Relaxed structures from a DFT study of an adlayer of Cp on Al-terminated γ-TiAl(110)

They can include metastable forms and reference structures, such as a clean host or a free molecule. Learned potentials proposed many of the starting structures, and made any amorphous part.

A slab (Al64C25H25Ti48), relaxed in rev-vdW-DF2 with the first 64 atoms held:
162
Lattice="13.8647 0 0 -4.3372 13.1689 0 0 0 27.5" pbc="T T F"
Al 5.795 0.823 6
Al 12.727 0.823 6
Al 3.519 2.469 6
Al 10.452 2.469 6
Al 1.244 4.115 6
Al 8.177 4.115 6
Al -1.031 5.761 6
Al 5.901 5.761 6
Al 3.626 7.407 6
Al 10.559 7.407 6
Al 1.351 9.054 6
Al 8.283 9.054 6
Al -0.924 10.7 6
Al 6.008 10.7 6
Al -3.2 12.346 6
Al 3.733 12.346 6
Ti 3.466 0 7.404
Ti 10.399 0 7.404
Ti 1.191 1.646 7.404
Ti 8.123 1.646 7.404
Ti -1.084 3.292 7.404
Ti 5.848 3.292 7.404
Ti 3.573 4.938 7.404
Ti 10.505 4.938 7.404
Ti 1.298 6.584 7.404
Ti 8.23 6.584 7.404
Ti -0.978 8.23 7.404
Ti 5.955 8.23 7.404
Ti -3.253 9.877 7.404
Ti 3.679 9.877 7.404
Ti 1.404 11.523 7.404
Ti 8.337 11.523 7.404
Al 5.795 0.823 8.808
Al 12.727 0.823 8.808
Al 3.519 2.469 8.808
Al 10.452 2.469 8.808
Al 1.244 4.115 8.808
Al 8.177 4.115 8.808
Al -1.031 5.761 8.808
Al 5.901 5.761 8.808
Al 3.626 7.407 8.808
Al 10.559 7.407 8.808
Al 1.351 9.054 8.808
Al 8.283 9.054 8.808
Al -0.924 10.7 8.808
Al 6.008 10.7 8.808
Al -3.2 12.346 8.808
Al 3.733 12.346 8.808
Ti 3.466 0 10.212
Ti 10.399 0 10.212
Ti 1.191 1.646 10.212
Ti 8.123 1.646 10.212
Ti -1.084 3.292 10.212
Ti 5.848 3.292 10.212
Ti 3.573 4.938 10.212
Ti 10.505 4.938 10.212
Ti 1.298 6.584 10.212
Ti 8.23 6.584 10.212
Ti -0.978 8.23 10.212
Ti 5.955 8.23 10.212
Ti -3.253 9.877 10.212
Ti 3.679 9.877 10.212
Ti 1.404 11.523 10.212
Ti 8.337 11.523 10.212
Al 5.803 0.807 11.623
Al 12.728 0.839 11.595
Al 3.52 2.456 11.619
Al 10.445 2.479 11.615
Al 1.226 4.113 11.616
Al 8.155 4.127 11.632
Al -1.05 5.764 11.624
Al 5.891 5.776 11.647
Al 3.643 7.406 11.645
Al 10.557 7.407 11.631
Al 1.371 9.039 11.634
Al 8.279 9.055 11.646
Al -0.911 10.7 11.617
Al 6.016 10.695 11.645
Al 3.736 12.345 11.631
Al -3.181 12.352 11.596
Ti 10.412 0.037 13.001
Ti 1.198 1.659 13.014
Ti 8.129 1.673 13.032
Ti 5.817 3.249 13.04
Ti 12.751 3.292 13.02
Ti 3.537 4.905 13.035
Ti 1.263 6.543 13.048
Ti -0.952 8.247 13.033
Ti -3.217 9.9 13.005
Ti 8.372 11.563 12.959
Ti -0.857 13.154 13.025
Ti 10.436 4.906 13.068
Ti 8.22 6.612 13.054
Ti 3.722 9.886 13.053
Ti 1.4 11.454 13.066
Ti 5.965 8.244 13.228
Al 5.808 0.788 14.331
Al 12.743 0.819 14.302
Al -1.066 5.764 14.33
Al 10.56 7.423 14.332
Al -3.206 12.363 14.306
Al 3.759 12.354 14.338
Al 5.805 5.615 14.435
Al 3.529 7.306 14.417
Al 3.485 2.397 14.526
Al 10.482 2.486 14.521
Al 1.167 4.056 14.478
Al 8.148 4.102 14.477
Al 1.353 9.034 14.479
Al 8.399 9.175 14.506
Al -0.912 10.742 14.517
Al 6.113 10.85 14.503
H 6.086 8.394 15.402
C 5.498 7.604 15.918
H 7.141 6.197 16.479
H 3.679 8.771 16.48
H 8.285 1.453 16.617
H 2.794 5 16.586
C 6.085 6.452 16.55
C 4.235 7.839 16.561
H -1.214 8.351 16.608
C 8.83 2.387 16.732
C 3.239 2.799 16.708
C 2.418 3.986 16.679
C -0.495 9.158 16.727
C 7.886 9.541 16.744
C 10.243 2.526 16.817
C 8.254 3.68 16.809
C 0.915 9.007 16.803
C 6.733 10.446 16.762
C -0.797 10.544 16.818
H 4.311 2.827 16.916
C 1.084 3.599 16.921
H 1.419 8.051 16.947
H 10.942 1.708 16.998
H 7.19 3.868 16.954
C 10.527 3.918 17.025
H 0.242 4.28 17.049
C 9.324 4.616 17.027
H 7.811 8.473 16.957
H 5.716 10.113 16.979
C 1.474 10.312 17.029
H -1.791 10.956 16.999
C 0.44 11.241 17.031
C 2.364 1.709 17.055
H 11.519 4.351 17.13
H 9.22 5.694 17.142
H 10.041 9.943 17.13
C 9.024 10.328 17.054
H 2.531 10.545 17.147
C 7.231 11.733 17.078
H 0.548 12.319 17.14
H 2.675 0.672 17.175
C 1.064 2.189 17.152
C 8.629 11.666 17.221
H 6.618 12.628 17.175
H 0.171 1.602 17.353
H 9.292 12.502 17.439
C 5.179 5.998 17.545
C 4.064 6.84 17.555
H 5.336 5.143 18.2
H 3.208 6.754 18.224

A slab (Al64C30H30Ti48), relaxed in rev-vdW-DF2 with the first 64 atoms held:
172
Lattice="13.8647 0 0 -4.3372 13.1689 0 0 0 27.5" pbc="T T F"
Al 5.795 0.823 6
Al 12.727 0.823 6
Al 3.519 2.469 6
Al 10.452 2.469 6
Al 1.244 4.115 6
Al 8.177 4.115 6
Al -1.031 5.761 6
Al 5.901 5.761 6
Al 3.626 7.407 6
Al 10.559 7.407 6
Al 1.351 9.054 6
Al 8.283 9.054 6
Al -0.924 10.7 6
Al 6.008 10.7 6
Al -3.2 12.346 6
Al 3.733 12.346 6
Ti 3.466 0 7.404
Ti 10.399 0 7.404
Ti 1.191 1.646 7.404
Ti 8.123 1.646 7.404
Ti -1.084 3.292 7.404
Ti 5.848 3.292 7.404
Ti 3.573 4.938 7.404
Ti 10.505 4.938 7.404
Ti 1.298 6.584 7.404
Ti 8.23 6.584 7.404
Ti -0.978 8.23 7.404
Ti 5.955 8.23 7.404
Ti -3.253 9.877 7.404
Ti 3.679 9.877 7.404
Ti 1.404 11.523 7.404
Ti 8.337 11.523 7.404
Al 5.795 0.823 8.808
Al 12.727 0.823 8.808
Al 3.519 2.469 8.808
Al 10.452 2.469 8.808
Al 1.244 4.115 8.808
Al 8.177 4.115 8.808
Al -1.031 5.761 8.808
Al 5.901 5.761 8.808
Al 3.626 7.407 8.808
Al 10.559 7.407 8.808
Al 1.351 9.054 8.808
Al 8.283 9.054 8.808
Al -0.924 10.7 8.808
Al 6.008 10.7 8.808
Al -3.2 12.346 8.808
Al 3.733 12.346 8.808
Ti 3.466 0 10.212
Ti 10.399 0 10.212
Ti 1.191 1.646 10.212
Ti 8.123 1.646 10.212
Ti -1.084 3.292 10.212
Ti 5.848 3.292 10.212
Ti 3.573 4.938 10.212
Ti 10.505 4.938 10.212
Ti 1.298 6.584 10.212
Ti 8.23 6.584 10.212
Ti -0.978 8.23 10.212
Ti 5.955 8.23 10.212
Ti -3.253 9.877 10.212
Ti 3.679 9.877 10.212
Ti 1.404 11.523 10.212
Ti 8.337 11.523 10.212
Al 5.798 0.817 11.636
Al 12.73 0.828 11.597
Al 3.532 2.463 11.63
Al 10.452 2.467 11.6
Al 1.247 4.111 11.616
Al 8.156 4.127 11.617
Al -1.033 5.756 11.605
Al 5.891 5.771 11.633
Al 3.627 7.416 11.638
Al 10.547 7.408 11.602
Al 1.355 9.039 11.642
Al 8.276 9.06 11.63
Al -0.917 10.69 11.629
Al 6.007 10.711 11.636
Al -3.176 12.338 11.604
Al 3.736 12.343 11.637
Ti 10.406 0.039 13.029
Ti 1.203 1.619 12.996
Ti 8.118 1.659 13.012
Ti 12.781 3.28 12.997
Ti 10.473 4.926 12.956
Ti 3.587 4.956 13.031
Ti 1.271 6.547 13.042
Ti 8.189 6.609 13.024
Ti -1.008 8.183 13.027
Ti -3.247 9.867 13.011
Ti 8.369 11.557 12.97
Ti 5.849 3.29 13.076
Ti 5.958 8.28 13.106
Ti 3.697 9.896 13.078
Ti 1.389 11.453 13.052
Ti -0.838 13.151 13.053
Al 12.749 0.824 14.316
Al -1.077 5.718 14.324
Al 10.502 7.355 14.295
Al -3.201 12.33 14.331
Al 10.494 2.513 14.444
Al 5.866 0.91 14.522
Al 3.487 2.423 14.481
Al 1.193 4.06 14.451
Al 8.223 4.167 14.488
Al 5.829 5.664 14.497
Al 3.545 7.341 14.464
Al 1.353 9.058 14.512
Al 8.348 9.115 14.516
Al -0.88 10.748 14.505
Al 6.097 10.806 14.469
Al 3.81 12.419 14.489
H 6.042 8.249 15.715
H -1.474 8.389 15.962
C 5.44 7.514 16.25
H 2.662 11.296 16.328
C -0.72 9.021 16.423
H 0.621 12.906 16.432
C 5.976 0.104 16.587
H 9.481 1.672 16.625
C 9.732 2.732 16.62
C 3.096 2.898 16.641
C 2.071 3.934 16.606
H 2.292 4.999 16.572
H 0.98 7.587 16.616
H 3.587 8.678 16.648
C 2.777 12.351 16.582
C 8.739 3.804 16.67
C 4.104 7.721 16.702
C 0.635 8.62 16.696
H 4.152 3.137 16.78
H 6.938 5.946 16.792
C 5.899 6.27 16.776
C 7.95 9.415 16.754
C 6.886 10.417 16.816
H 7.687 3.6 16.895
H 11.913 2.739 17.044
C 0.862 3.344 17.029
C 10.976 3.29 16.982
H 7.796 8.358 16.974
C 9.167 10.098 17.027
H 5.837 10.175 17.004
C -0.935 10.282 17.035
C 2.455 1.713 17.117
H -0.088 3.867 17.128
C 9.444 4.972 17.094
H 10.144 9.621 17.083
H -1.888 10.808 17.092
C 7.501 11.655 17.091
C 10.799 4.67 17.241
H 9.007 5.959 17.247
C 8.896 11.463 17.195
H 6.987 12.613 17.178
H 2.944 0.751 17.267
C 1.097 1.978 17.312
H 9.635 12.241 17.386
C 6.303 1.134 17.518
H 11.582 5.377 17.513
C 3.733 12.864 17.486
H 0.342 1.261 17.632
C 4.857 5.752 17.6
C 3.776 6.631 17.563
C 1.19 9.619 17.556
C 0.246 10.627 17.745
H 4.694 12.404 17.718
H 5.659 1.973 17.783
C 7.576 0.894 18.042
H 2.181 9.595 18.005
H 2.844 6.522 18.114
H 4.908 4.83 18.176
H 0.392 11.528 18.337
H 8.107 1.533 18.745

A slab (Al64C30H30Ti48), relaxed in rev-vdW-DF2 with the first 64 atoms held:
172
Lattice="13.8647 0 0 -4.3372 13.1689 0 0 0 27.5" pbc="T T F"
Al 5.795 0.823 6
Al 12.727 0.823 6
Al 3.519 2.469 6
Al 10.452 2.469 6
Al 1.244 4.115 6
Al 8.177 4.115 6
Al -1.031 5.761 6
Al 5.901 5.761 6
Al 3.626 7.407 6
Al 10.559 7.407 6
Al 1.351 9.054 6
Al 8.283 9.054 6
Al -0.924 10.7 6
Al 6.008 10.7 6
Al -3.2 12.346 6
Al 3.733 12.346 6
Ti 3.466 0 7.404
Ti 10.399 0 7.404
Ti 1.191 1.646 7.404
Ti 8.123 1.646 7.404
Ti -1.084 3.292 7.404
Ti 5.848 3.292 7.404
Ti 3.573 4.938 7.404
Ti 10.505 4.938 7.404
Ti 1.298 6.584 7.404
Ti 8.23 6.584 7.404
Ti -0.978 8.23 7.404
Ti 5.955 8.23 7.404
Ti -3.253 9.877 7.404
Ti 3.679 9.877 7.404
Ti 1.404 11.523 7.404
Ti 8.337 11.523 7.404
Al 5.795 0.823 8.808
Al 12.727 0.823 8.808
Al 3.519 2.469 8.808
Al 10.452 2.469 8.808
Al 1.244 4.115 8.808
Al 8.177 4.115 8.808
Al -1.031 5.761 8.808
Al 5.901 5.761 8.808
Al 3.626 7.407 8.808
Al 10.559 7.407 8.808
Al 1.351 9.054 8.808
Al 8.283 9.054 8.808
Al -0.924 10.7 8.808
Al 6.008 10.7 8.808
Al -3.2 12.346 8.808
Al 3.733 12.346 8.808
Ti 3.466 0 10.212
Ti 10.399 0 10.212
Ti 1.191 1.646 10.212
Ti 8.123 1.646 10.212
Ti -1.084 3.292 10.212
Ti 5.848 3.292 10.212
Ti 3.573 4.938 10.212
Ti 10.505 4.938 10.212
Ti 1.298 6.584 10.212
Ti 8.23 6.584 10.212
Ti -0.978 8.23 10.212
Ti 5.955 8.23 10.212
Ti -3.253 9.877 10.212
Ti 3.679 9.877 10.212
Ti 1.404 11.523 10.212
Ti 8.337 11.523 10.212
Al 5.798 0.825 11.618
Al 12.738 0.827 11.614
Al 3.528 2.464 11.615
Al 10.458 2.475 11.608
Al 1.246 4.116 11.623
Al 8.172 4.128 11.61
Al -1.036 5.762 11.625
Al 5.9 5.77 11.614
Al 3.617 7.42 11.639
Al 10.553 7.408 11.623
Al 1.344 9.053 11.645
Al 8.276 9.061 11.625
Al -0.919 10.692 11.639
Al 5.996 10.711 11.628
Al -3.186 12.343 11.626
Al 3.74 12.343 11.627
Ti 3.518 0.02 13.026
Ti 10.416 0.015 13.014
Ti 1.227 1.637 13.016
Ti 8.13 1.661 12.982
Ti -1.069 3.3 13.025
Ti 5.836 3.292 13.016
Ti 10.493 4.942 13.032
Ti 3.586 4.954 13.004
Ti 8.223 6.619 13.041
Ti 5.932 8.262 13.029
Ti 10.61 9.863 13.035
Ti 1.404 11.518 13.041
Ti 8.359 11.549 12.998
Ti 1.277 6.585 13.052
Ti -0.992 8.223 13.07
Ti 3.675 9.925 13.097
Al 12.757 0.838 14.336
Al 10.449 2.471 14.325
Al 8.164 4.108 14.324
Al 5.907 5.764 14.317
Al 3.515 2.438 14.435
Al 5.816 0.844 14.522
Al 1.211 4.025 14.488
Al -1.088 5.69 14.489
Al 3.546 7.285 14.516
Al 10.504 7.372 14.498
Al 1.281 8.968 14.508
Al 8.201 9.012 14.504
Al -0.979 10.636 14.533
Al 5.99 10.708 14.466
Al -3.245 12.266 14.468
Al 3.756 12.429 14.471
H 3.65 9.954 15.928
H 2.375 0.284 16.22
H 4.031 4.248 16.419
C 3.114 9.125 16.389
H 7.314 11.874 16.355
H 1.59 5.246 16.544
H -1.033 7.992 16.502
H 9.164 10.01 16.481
C -2.118 12.419 16.522
C 1.777 4.168 16.563
C 8.1 9.765 16.566
C 7.106 10.838 16.626
H 0.012 11.728 16.557
C 6.291 0.571 16.727
C 3.142 3.667 16.661
C -1.715 7.163 16.662
H 4.76 7.665 16.699
C 3.687 7.856 16.708
C -1.038 11.448 16.654
C -1.348 5.8 16.796
C 10.734 7.258 16.758
C 3.097 12.83 16.767
H 10.213 8.194 16.95
C 1.778 9.143 16.872
H 1.157 10.034 16.947
H 3.006 11.755 16.927
H 5.276 0.252 16.973
C 6.799 1.87 17.028
H -0.336 5.463 17.006
C 10.241 5.935 17.043
C 8.575 0.44 17.059
H 6.202 2.781 17.086
C 11.314 5.058 17.062
H 9.594 0.068 17.152
C 8.186 1.792 17.187
H 11.261 3.981 17.216
H 9.193 5.668 17.174
C 0.954 3.227 17.273
C -3.207 11.94 17.282
C 3.101 2.459 17.373
H 8.855 2.63 17.382
H -0.126 3.295 17.399
C 7.602 8.718 17.407
H 9.694 12.438 17.39
C 2.722 7.15 17.494
C -1.513 10.437 17.539
C 6.064 10.4 17.464
H 3.961 1.848 17.641
H 8.099 7.767 17.596
C 1.566 7.917 17.579
C 1.752 2.19 17.736
H 5.175 10.97 17.731
C 6.367 9.097 17.926
H -0.936 9.591 17.905
C -2.837 10.716 17.884
H 2.884 6.181 17.96
H 0.657 7.636 18.109
H 1.41 1.314 18.28
H 10.391 10.106 18.522
H 5.738 8.5 18.582

A slab (Al64C30H30Ti48), relaxed in rev-vdW-DF2 with the first 64 atoms held:
172
Lattice="13.8647 0 0 -4.3372 13.1689 0 0 0 27.5" pbc="T T F"
Al 5.795 0.823 6
Al 12.727 0.823 6
Al 3.519 2.469 6
Al 10.452 2.469 6
Al 1.244 4.115 6
Al 8.177 4.115 6
Al -1.031 5.761 6
Al 5.901 5.761 6
Al 3.626 7.407 6
Al 10.559 7.407 6
Al 1.351 9.054 6
Al 8.283 9.054 6
Al -0.924 10.7 6
Al 6.008 10.7 6
Al -3.2 12.346 6
Al 3.733 12.346 6
Ti 3.466 0 7.404
Ti 10.399 0 7.404
Ti 1.191 1.646 7.404
Ti 8.123 1.646 7.404
Ti -1.084 3.292 7.404
Ti 5.848 3.292 7.404
Ti 3.573 4.938 7.404
Ti 10.505 4.938 7.404
Ti 1.298 6.584 7.404
Ti 8.23 6.584 7.404
Ti -0.978 8.23 7.404
Ti 5.955 8.23 7.404
Ti -3.253 9.877 7.404
Ti 3.679 9.877 7.404
Ti 1.404 11.523 7.404
Ti 8.337 11.523 7.404
Al 5.795 0.823 8.808
Al 12.727 0.823 8.808
Al 3.519 2.469 8.808
Al 10.452 2.469 8.808
Al 1.244 4.115 8.808
Al 8.177 4.115 8.808
Al -1.031 5.761 8.808
Al 5.901 5.761 8.808
Al 3.626 7.407 8.808
Al 10.559 7.407 8.808
Al 1.351 9.054 8.808
Al 8.283 9.054 8.808
Al -0.924 10.7 8.808
Al 6.008 10.7 8.808
Al -3.2 12.346 8.808
Al 3.733 12.346 8.808
Ti 3.466 0 10.212
Ti 10.399 0 10.212
Ti 1.191 1.646 10.212
Ti 8.123 1.646 10.212
Ti -1.084 3.292 10.212
Ti 5.848 3.292 10.212
Ti 3.573 4.938 10.212
Ti 10.505 4.938 10.212
Ti 1.298 6.584 10.212
Ti 8.23 6.584 10.212
Ti -0.978 8.23 10.212
Ti 5.955 8.23 10.212
Ti -3.253 9.877 10.212
Ti 3.679 9.877 10.212
Ti 1.404 11.523 10.212
Ti 8.337 11.523 10.212
Al 5.799 0.817 11.636
Al 12.729 0.829 11.596
Al 3.531 2.463 11.628
Al 10.451 2.468 11.6
Al 1.246 4.111 11.614
Al 8.155 4.127 11.617
Al -1.035 5.758 11.605
Al 5.89 5.772 11.632
Al 3.626 7.417 11.638
Al 10.546 7.409 11.604
Al 1.355 9.04 11.644
Al 8.275 9.06 11.631
Al -0.917 10.69 11.631
Al 6.008 10.711 11.639
Al -3.176 12.338 11.604
Al 3.737 12.344 11.637
Ti 10.407 0.04 13.029
Ti 1.204 1.621 12.994
Ti 8.117 1.659 13.012
Ti 12.78 3.281 12.994
Ti 10.471 4.927 12.957
Ti 3.583 4.955 13.03
Ti 1.268 6.546 13.042
Ti 8.186 6.609 13.025
Ti -1.008 8.184 13.034
Ti -3.246 9.87 13.012
Ti 8.37 11.558 12.97
Ti 5.846 3.288 13.075
Ti 5.955 8.279 13.111
Ti 3.698 9.9 13.079
Ti 1.39 11.453 13.054
Ti -0.837 13.153 13.052
Al 12.75 0.825 14.315
Al -1.08 5.716 14.323
Al 10.497 7.357 14.298
Al -3.198 12.335 14.327
Al 10.495 2.515 14.442
Al 1.19 4.061 14.448
Al 5.87 0.917 14.531
Al 3.484 2.425 14.482
Al 8.22 4.162 14.487
Al 5.826 5.66 14.497
Al 3.543 7.339 14.46
Al 1.355 9.057 14.51
Al 8.345 9.115 14.509
Al -0.876 10.756 14.514
Al 6.099 10.811 14.484
Al 3.807 12.419 14.481
H 5.995 8.28 15.707
H -1.455 8.353 15.953
C 5.418 7.526 16.242
H 2.605 11.324 16.308
C -0.715 9 16.416
H 0.589 12.966 16.458
C 5.952 0.147 16.598
H 9.475 1.672 16.623
C 9.73 2.731 16.619
C 3.089 2.888 16.644
C 2.079 3.938 16.604
H 2.314 5 16.559
H 1.009 7.599 16.636
C 2.734 12.37 16.587
C 8.739 3.805 16.671
C 5.915 6.287 16.75
C 4.088 7.698 16.724
C 0.642 8.625 16.707
H 3.539 8.638 16.679
H 4.147 3.111 16.792
H 6.965 5.995 16.752
C 7.905 9.438 16.756
C 6.839 10.439 16.796
H 7.687 3.604 16.897
H 11.912 2.733 17.043
C 10.975 3.286 16.981
C 0.859 3.367 17.018
H 7.749 8.38 16.97
C 9.118 10.121 17.029
H 5.794 10.196 17.005
C -0.954 10.271 17.003
C 2.427 1.713 17.118
H -0.083 3.905 17.111
C 9.447 4.971 17.097
H 10.094 9.644 17.094
H -1.917 10.777 17.056
C 7.455 11.681 17.072
H 6.94 12.639 17.149
C 10.801 4.666 17.242
C 8.847 11.49 17.186
H 2.901 0.743 17.271
C 1.073 1.997 17.304
H 9.013 5.959 17.253
H 9.585 12.268 17.373
C 6.305 1.166 17.535
H 11.586 5.371 17.515
C 3.705 12.859 17.484
H 0.306 1.292 17.62
C 4.902 5.74 17.59
C 3.802 6.595 17.581
C 1.175 9.645 17.556
C 0.216 10.642 17.721
H 4.658 12.379 17.709
H 5.679 2.014 17.811
C 7.574 0.897 18.05
H 2.164 9.644 18.012
H 2.883 6.461 18.149
H 4.985 4.815 18.159
H 0.344 11.553 18.301
H 8.121 1.521 18.755

A slab (Al64C30H30Ti48), relaxed in rev-vdW-DF2 with the first 64 atoms held:
172
Lattice="13.8647 0 0 -4.3372 13.1689 0 0 0 27.5" pbc="T T F"
Al 5.795 0.823 6
Al 12.727 0.823 6
Al 3.519 2.469 6
Al 10.452 2.469 6
Al 1.244 4.115 6
Al 8.177 4.115 6
Al -1.031 5.761 6
Al 5.901 5.761 6
Al 3.626 7.407 6
Al 10.559 7.407 6
Al 1.351 9.054 6
Al 8.283 9.054 6
Al -0.924 10.7 6
Al 6.008 10.7 6
Al -3.2 12.346 6
Al 3.733 12.346 6
Ti 3.466 0 7.404
Ti 10.399 0 7.404
Ti 1.191 1.646 7.404
Ti 8.123 1.646 7.404
Ti -1.084 3.292 7.404
Ti 5.848 3.292 7.404
Ti 3.573 4.938 7.404
Ti 10.505 4.938 7.404
Ti 1.298 6.584 7.404
Ti 8.23 6.584 7.404
Ti -0.978 8.23 7.404
Ti 5.955 8.23 7.404
Ti -3.253 9.877 7.404
Ti 3.679 9.877 7.404
Ti 1.404 11.523 7.404
Ti 8.337 11.523 7.404
Al 5.795 0.823 8.808
Al 12.727 0.823 8.808
Al 3.519 2.469 8.808
Al 10.452 2.469 8.808
Al 1.244 4.115 8.808
Al 8.177 4.115 8.808
Al -1.031 5.761 8.808
Al 5.901 5.761 8.808
Al 3.626 7.407 8.808
Al 10.559 7.407 8.808
Al 1.351 9.054 8.808
Al 8.283 9.054 8.808
Al -0.924 10.7 8.808
Al 6.008 10.7 8.808
Al -3.2 12.346 8.808
Al 3.733 12.346 8.808
Ti 3.466 0 10.212
Ti 10.399 0 10.212
Ti 1.191 1.646 10.212
Ti 8.123 1.646 10.212
Ti -1.084 3.292 10.212
Ti 5.848 3.292 10.212
Ti 3.573 4.938 10.212
Ti 10.505 4.938 10.212
Ti 1.298 6.584 10.212
Ti 8.23 6.584 10.212
Ti -0.978 8.23 10.212
Ti 5.955 8.23 10.212
Ti -3.253 9.877 10.212
Ti 3.679 9.877 10.212
Ti 1.404 11.523 10.212
Ti 8.337 11.523 10.212
Al 5.804 0.825 11.635
Al 12.732 0.824 11.611
Al 3.532 2.463 11.616
Al 10.451 2.476 11.61
Al 1.254 4.112 11.615
Al 8.177 4.121 11.612
Al -1.026 5.761 11.613
Al 5.902 5.767 11.613
Al 3.616 7.416 11.633
Al 10.555 7.41 11.608
Al 8.271 9.065 11.615
Al -0.915 10.691 11.644
Al 5.992 10.713 11.624
Al -3.189 12.336 11.622
Al 3.737 12.35 11.642
Al 1.345 9.058 11.652
Ti 3.507 0.013 13.021
Ti 10.41 0.017 13.021
Ti 1.22 1.623 13.003
Ti -1.055 3.302 13.003
Ti 5.844 3.293 13.024
Ti 3.593 4.949 13.004
Ti 10.52 4.968 13.002
Ti 1.285 6.574 13.043
Ti 8.23 6.634 13.015
Ti 5.926 8.254 13.017
Ti 10.596 9.847 13.019
Ti 8.346 11.548 12.996
Ti 8.144 1.681 13.053
Ti -0.995 8.209 13.061
Ti 3.678 9.909 13.09
Ti 1.43 11.554 13.089
Al 12.751 0.836 14.332
Al 10.502 2.507 14.312
Al 8.191 4.178 14.308
Al 5.915 5.769 14.318
Al 3.492 2.426 14.442
Al 6.002 10.689 14.439
Al 5.75 0.79 14.53
Al 1.215 4.021 14.466
Al -1.075 5.683 14.483
Al 3.553 7.283 14.508
Al 10.501 7.358 14.488
Al 1.268 8.94 14.516
Al 8.204 9.01 14.503
Al -0.999 10.606 14.5
Al -3.267 12.246 14.467
Al 3.719 12.338 14.521
H 3.718 9.866 15.943
H 8.305 1.938 15.958
H 2.191 0.249 16.246
C 7.731 1.131 16.405
C 3.139 9.055 16.381
H -0.079 11.813 16.437
H 7.304 11.786 16.417
C 1.808 4.125 16.549
H 4.066 4.061 16.478
H 1.689 5.212 16.507
H -1.085 8.038 16.47
H 9.166 9.934 16.509
C -2.25 12.363 16.503
C -1.728 7.182 16.64
C 8.104 9.676 16.573
C -1.103 11.462 16.592
C 3.134 3.526 16.662
C 7.107 10.745 16.677
C 6.372 1.206 16.808
H 5.797 2.132 16.839
C -1.302 5.834 16.768
C 10.723 7.219 16.757
H 4.711 7.533 16.773
C 3.651 7.783 16.766
C 1.778 9.132 16.8
H 4.966 12.779 16.787
C 3.904 13.022 16.768
H 1.218 10.065 16.857
H -0.274 5.546 16.975
C 10.286 5.878 17.046
H 10.166 8.133 16.95
C 11.392 5.045 17.052
C 0.909 3.245 17.236
H 11.379 3.967 17.21
H 9.252 5.568 17.194
H -0.165 3.388 17.342
C -3.262 11.831 17.336
C 2.988 2.321 17.374
C 7.618 8.604 17.396
C 2.632 7.132 17.528
C 1.5 7.939 17.542
C 6.082 10.284 17.517
C -1.469 10.438 17.508
C 2.865 12.346 17.486
H 9.614 12.266 17.488
C 1.738 13.164 17.513
H 3.789 1.635 17.641
H 8.114 7.649 17.553
C 1.621 2.148 17.706
H -0.824 9.631 17.848
H 5.198 10.843 17.816
C 6.392 8.969 17.942
C -2.79 10.642 17.924
H 2.94 11.357 17.933
H 2.743 6.177 18.035
H 0.565 7.706 18.048
H 0.797 12.928 18.005
H 1.204 1.294 18.233
H 5.775 8.356 18.594
H 10.51 9.997 18.596
